Relaxed structures: R-3m Sb2Te3(0001) on P63mc AlN(11-20)

5 cells of Sb2Te3(0001) on 3 of AlN(11-20), with [10-10] along [1-101]; the film is strained by +4.9% and −3.8% in the plane and −0.4% along its normal. The learned potential PET-MAD placed the film on the substrate, for up to three pairs of terminations. DFT then relaxed up to 6 Å on each side of the interface, with the rest of the substrate held and the rest of the film rigid, and the same atoms of each slab alone.

The interface (72 Al, 72 N, 30 Sb and 45 Te atoms), relaxed in r2SCAN+rVV10:
219
Lattice="4.9718 5.3721 0 -9.9436 5.3721 0 0 0 60.48" pbc="T T F"
N -4.349 4.478 6.502
N 0.623 4.478 6.502
N -6.837 6.269 6.501
N -1.865 6.269 6.501
N 3.107 6.269 6.501
N -4.349 9.85 6.502
Al -0.103 0.734 6.672
Al -7.559 4.64 6.669
Al -2.587 4.64 6.669
Al 2.385 4.64 6.669
Al -5.074 6.106 6.672
Al -0.103 6.106 6.672
Al -2.484 1.804 7.984
N 0.591 1.79 8.022
Al -4.971 3.568 7.984
N -1.895 3.582 8.02
Al 0.001 3.568 7.984
N 3.077 3.582 8.02
Al -7.456 7.176 7.984
N -4.381 7.162 8.022
Al -2.484 7.176 7.984
N 0.591 7.162 8.022
Al -4.971 8.94 7.984
N -1.895 8.954 8.02
Al -0.009 0.891 9.596
Al -7.466 4.482 9.595
N -4.394 4.468 9.577
Al -2.494 4.482 9.595
N 0.577 4.468 9.577
Al 2.478 4.482 9.595
N -6.881 6.277 9.577
Al -4.981 6.263 9.596
N -1.909 6.277 9.577
Al -0.009 6.263 9.596
N 3.063 6.277 9.577
N -4.394 9.84 9.577
Al -2.494 1.794 11.132
N 0.582 1.79 11.13
Al -4.98 3.579 11.131
N -1.904 3.582 11.129
Al -0.009 3.579 11.131
N 3.068 3.582 11.129
Al -7.466 7.166 11.132
N -4.39 7.162 11.13
Al -2.494 7.166 11.132
N 0.582 7.162 11.13
Al -4.98 8.951 11.131
N -1.904 8.954 11.129
Al -0.008 0.895 12.678
Al -7.466 4.477 12.678
N -4.392 4.477 12.678
Al -2.494 4.477 12.678
N 0.58 4.477 12.678
Al 2.478 4.477 12.678
N -6.878 6.267 12.678
Al -4.98 6.267 12.678
N -1.906 6.267 12.678
Al -0.008 6.267 12.678
N 3.066 6.267 12.678
N -4.392 9.849 12.678
Al -2.494 1.791 14.229
N 0.58 1.791 14.229
Al -4.98 3.581 14.229
N -1.906 3.581 14.229
Al -0.008 3.581 14.229
N 3.066 3.581 14.229
Al -7.466 7.163 14.229
N -4.392 7.163 14.229
Al -2.494 7.163 14.229
N 0.58 7.163 14.229
Al -4.98 8.954 14.229
N -1.906 8.954 14.229
Al -0.008 0.895 15.78
Al -7.466 4.477 15.78
N -4.392 4.477 15.78
Al -2.494 4.477 15.78
N 0.58 4.477 15.78
Al 2.478 4.477 15.78
N -6.878 6.267 15.78
Al -4.98 6.267 15.78
N -1.906 6.267 15.78
Al -0.008 6.267 15.78
N 3.066 6.267 15.78
N -4.392 9.849 15.78
Al -2.494 1.791 17.331
N 0.58 1.791 17.331
Al -4.98 3.581 17.331
N -1.906 3.581 17.331
Al -0.008 3.581 17.331
N 3.066 3.581 17.331
Al -7.466 7.163 17.331
N -4.392 7.163 17.331
Al -2.494 7.163 17.331
N 0.58 7.163 17.331
Al -4.98 8.954 17.331
N -1.906 8.954 17.331
Al -0.008 0.894 18.886
Al -7.467 4.478 18.883
N -4.389 4.48 18.876
Al -2.491 4.478 18.883
N 0.579 4.474 18.885
Al 2.477 4.475 18.885
N -6.878 6.268 18.882
Al -4.98 6.27 18.884
N -1.906 6.269 18.885
Al -0.008 6.265 18.883
N 3.067 6.266 18.881
N -4.392 9.848 18.884
Al -2.493 1.792 20.424
N 0.577 1.779 20.441
Al -4.977 3.579 20.412
N -1.907 3.588 20.434
Al -0.007 3.574 20.434
N 3.062 3.587 20.434
Al -7.467 7.166 20.428
N -4.392 7.159 20.435
Al -2.494 7.17 20.432
N 0.579 7.154 20.434
Al -4.984 8.95 20.431
N -1.904 8.962 20.433
Al 0.001 0.881 22.028
Al -7.468 4.485 22.015
N -4.371 4.492 21.975
Al -2.474 4.497 22.017
N 0.592 4.472 22.002
Al 2.485 4.472 22.027
Al -0.004 6.249 22.018
N -6.863 6.258 21.985
Al -4.971 6.271 22.018
N -1.898 6.277 22.003
N 3.077 6.257 21.993
N -4.387 9.844 21.997
Al -5.072 3.439 23.311
Al -2.568 1.939 23.354
Al -0.054 3.447 23.422
Al -7.528 7.254 23.404
Al -2.562 7.282 23.433
Al -5.052 8.848 23.429
N 0.623 1.767 23.526
N -1.846 3.585 23.492
N 3.094 3.55 23.504
N -4.359 7.175 23.518
N 0.619 7.18 23.488
N -1.868 8.958 23.502
Te -5.947 5.911 25.792
Te -4.832 10.112 26.029
Te 1.071 3.875 26.126
Te -2.82 2.533 26.24
Te -1.828 6.853 26.175
Sb -7.458 4.11 27.598
Sb -6.389 8.22 27.626
Sb -3.508 5.15 27.847
Sb -0.5 2.002 27.853
Sb 0.568 6.159 27.907
Te -1.281 4.233 29.705
Te -4.186 7.456 29.681
Te -5.2 3.173 29.848
Te 2.81 5.304 29.762
Te -8.126 6.342 29.8
Sb -2.829 2.307 31.735
Sb 1.148 3.382 31.735
Sb -5.812 5.531 31.735
Sb -1.835 6.605 31.735
Sb -4.818 9.828 31.735
Te -0.496 1.566 33.425
Te -3.479 4.789 33.425
Te 0.499 5.864 33.425
Te -6.462 8.012 33.425
Te -2.485 9.087 33.425
Te -5.191 3.168 36.455
Te -1.214 4.242 36.455
Te 2.764 5.317 36.455
Te -8.174 6.391 36.455
Te -4.197 7.465 36.455
Sb -2.862 2.425 38.14
Sb 1.116 3.5 38.14
Sb -5.845 5.649 38.14
Sb -1.867 6.723 38.14
Sb -4.85 9.946 38.14
Te -0.524 1.65 40.104
Te -3.508 4.873 40.104
Te 0.47 5.947 40.104
Te -6.491 8.096 40.104
Te -2.513 9.171 40.104
Sb -5.149 3.024 42.068
Sb -1.172 4.098 42.068
Sb 2.806 5.172 42.068
Sb -8.132 6.247 42.068
Sb -4.155 7.321 42.068
Te -2.816 2.282 43.757
Te 1.161 3.357 43.757
Te -5.799 5.505 43.757
Te -1.822 6.58 43.757
Te -4.805 9.803 43.757
Te -0.551 1.735 46.788
Te -3.534 4.958 46.788
Te 0.443 6.033 46.788
Te -6.517 8.182 46.788
Te -2.54 9.256 46.788
Sb -5.182 3.142 48.473
Sb -1.204 4.216 48.473
Sb 2.773 5.291 48.473
Sb -8.165 6.365 48.473
Sb -4.188 7.439 48.473
Te -2.819 2.298 50.429
Te 1.158 3.373 50.429
Te -5.803 5.521 50.429
Te -1.825 6.596 50.429
Te -4.808 9.819 50.429
Sb -0.471 1.486 52.392
Sb -3.454 4.71 52.392
Sb 0.523 5.784 52.392
Sb -6.437 7.933 52.392
Sb -2.46 9.007 52.392
Te -5.09 2.873 54.071
Te -1.113 3.948 54.071
Te 2.865 5.022 54.071
Te -8.073 6.096 54.071
Te -4.096 7.171 54.071

The strained slab of R-3m Sb2Te3(0001) alone (30 Sb and 45 Te atoms), relaxed in r2SCAN+rVV10:
75
Lattice="4.9718 5.3721 0 -9.9436 5.3721 0 0 0 40.96" pbc="T T F"
Te -2.891 2.602 6.513
Te 1.087 3.676 6.513
Te -5.876 5.822 6.514
Te -1.898 6.897 6.513
Te -4.883 10.12 6.515
Sb -0.551 1.839 8.191
Sb -3.535 5.06 8.192
Sb 0.443 6.137 8.19
Sb -6.519 8.282 8.192
Sb -2.541 9.357 8.193
Te -5.165 3.173 10.158
Te -1.185 4.25 10.157
Te 2.792 5.324 10.156
Te -8.147 6.398 10.157
Te -4.169 7.471 10.157
Sb -2.804 2.332 12.112
Sb 1.173 3.406 12.112
Sb -5.788 5.555 12.112
Sb -1.81 6.63 12.112
Sb -4.793 9.853 12.112
Te -0.471 1.591 13.802
Te -3.454 4.814 13.802
Te 0.523 5.888 13.802
Te -6.438 8.037 13.802
Te -2.46 9.112 13.802
Te -5.167 3.193 16.832
Te -1.189 4.267 16.832
Te 2.788 5.341 16.832
Te -8.15 6.416 16.832
Te -4.172 7.49 16.832
Sb -2.837 2.45 18.517
Sb 1.14 3.525 18.517
Sb -5.82 5.673 18.517
Sb -1.843 6.748 18.517
Sb -4.826 9.971 18.517
Te -0.5 1.675 20.481
Te -3.483 4.898 20.481
Te 0.494 5.972 20.481
Te -6.466 8.121 20.481
Te -2.489 9.195 20.481
Sb -5.125 3.048 22.444
Sb -1.147 4.123 22.444
Sb 2.83 5.197 22.444
Sb -8.108 6.272 22.444
Sb -4.13 7.346 22.444
Te -2.792 2.307 24.134
Te 1.186 3.381 24.134
Te -5.775 5.53 24.134
Te -1.797 6.605 24.134
Te -4.78 9.828 24.134
Te -0.526 1.76 27.164
Te -3.51 4.983 27.164
Te 0.468 6.058 27.164
Te -6.493 8.207 27.164
Te -2.515 9.281 27.164
Sb -5.157 3.166 28.85
Sb -1.18 4.241 28.85
Sb 2.798 5.315 28.85
Sb -8.14 6.39 28.85
Sb -4.163 7.464 28.85
Te -2.795 2.323 30.806
Te 1.182 3.397 30.806
Te -5.778 5.546 30.806
Te -1.801 6.621 30.806
Te -4.784 9.844 30.806
Sb -0.447 1.511 32.769
Sb -3.43 4.734 32.769
Sb 0.548 5.809 32.769
Sb -6.413 7.957 32.769
Sb -2.436 9.032 32.769
Te -5.066 2.898 34.447
Te -1.088 3.973 34.447
Te 2.889 5.047 34.447
Te -8.049 6.121 34.447
Te -4.071 7.196 34.447
